Relaxed crystal structures

Sc3Nb3C5 (Cm), relaxed in r2SCAN:
{"group": "Cm", "cell": {"a": 5.576, "b": 9.643, "c": 5.627, "beta": 109.44}, "sites": [["Sc", "2a", 0, 0, 0], ["Sc", "4b", 0.0124, 0.3284, 0.9874], ["Nb", "2a", 0.5286, 0, 0.4747], ["Nb", "4b", 0.4898, 0.3199, 0.4801], ["C", "2a", 0.7603, 0, 0.253], ["C", "4b", 0.2524, 0.3332, 0.7218], ["C", "4b", 0.2632, 0.1672, 0.2525]]}

ScNb2C2 (R-3m), relaxed in r2SCAN:
{"group": "R-3m", "cell": {"a": 3.196, "c": 22.993}, "sites": [["Sc", "3a", 0, 0, 0], ["Nb", "6c", 0, 0, 0.2221], ["C", "6c", 0, 0, 0.3968]]}

HfNb2C2 (R-3m), relaxed in LDA:
{"group": "R-3m", "cell": {"a": 3.149, "c": 22.574}, "sites": [["Hf", "3a", 0, 0, 0], ["Nb", "6c", 0, 0, 0.2207], ["C", "6c", 0, 0, 0.3946]]}

Hf5Nb4C6 (C2/m), relaxed in r2SCAN:
{"group": "C2/m", "cell": {"a": 5.562, "b": 9.735, "c": 7.824, "beta": 100.88}, "sites": [["Hf", "2a", 0, 0, 0], ["Hf", "4g", 0, 0.3342, 0], ["Hf", "4i", 0.2446, 0, 0.6599], ["Nb", "8j", 0.2454, 0.3315, 0.6694], ["C", "4i", 0.3768, 0, 0.1812], ["C", "8j", 0.3835, 0.3316, 0.1804]]}

HfNb2C2 (P-3m1), relaxed in r2SCAN:
{"group": "P-3m1", "cell": {"a": 3.201, "c": 7.645}, "sites": [["Hf", "1a", 0, 0, 0], ["Nb", "2d", "1/3", "2/3", 0.3313], ["C", "2d", "1/3", "2/3", 0.817]]}

ZrNb2C2 (Fddd), relaxed in r2SCAN:
{"group": "Fddd", "origin": 1, "cell": {"a": 9.283, "b": 6.329, "c": 18.963}, "sites": [["Zr", "16f", 0, 0.2515, 0], ["Nb", "32h", 0.0139, 0.2463, 0.17], ["C", "16g", 0, 0, 0.0844], ["C", "16g", 0, 0, 0.2494]]}

ZrNb2C2 (R-3m), relaxed in r2SCAN:
{"group": "R-3m", "cell": {"a": 3.213, "c": 46.025}, "sites": [["Zr", "6c", 0, 0, 0.304], ["Nb", "6c", 0, 0, 0.0865], ["Nb", "6c", 0, 0, 0.1932], ["C", "3a", 0, 0, 0], ["C", "3b", 0, 0, 0.5], ["C", "6c", 0, 0, 0.395]]}

ZrNb2C2 (C2/m), relaxed in r2SCAN:
{"group": "C2/m", "cell": {"a": 5.607, "b": 9.465, "c": 5.639, "beta": 111.27}, "sites": [["Zr", "4i", 0.2471, 0, 0.7559], ["Nb", "8j", 0.2594, 0.3402, 0.7315], ["C", "2a", 0, 0, 0], ["C", "2d", 0, 0.5, 0.5], ["C", "4h", 0, 0.1685, 0.5]]}
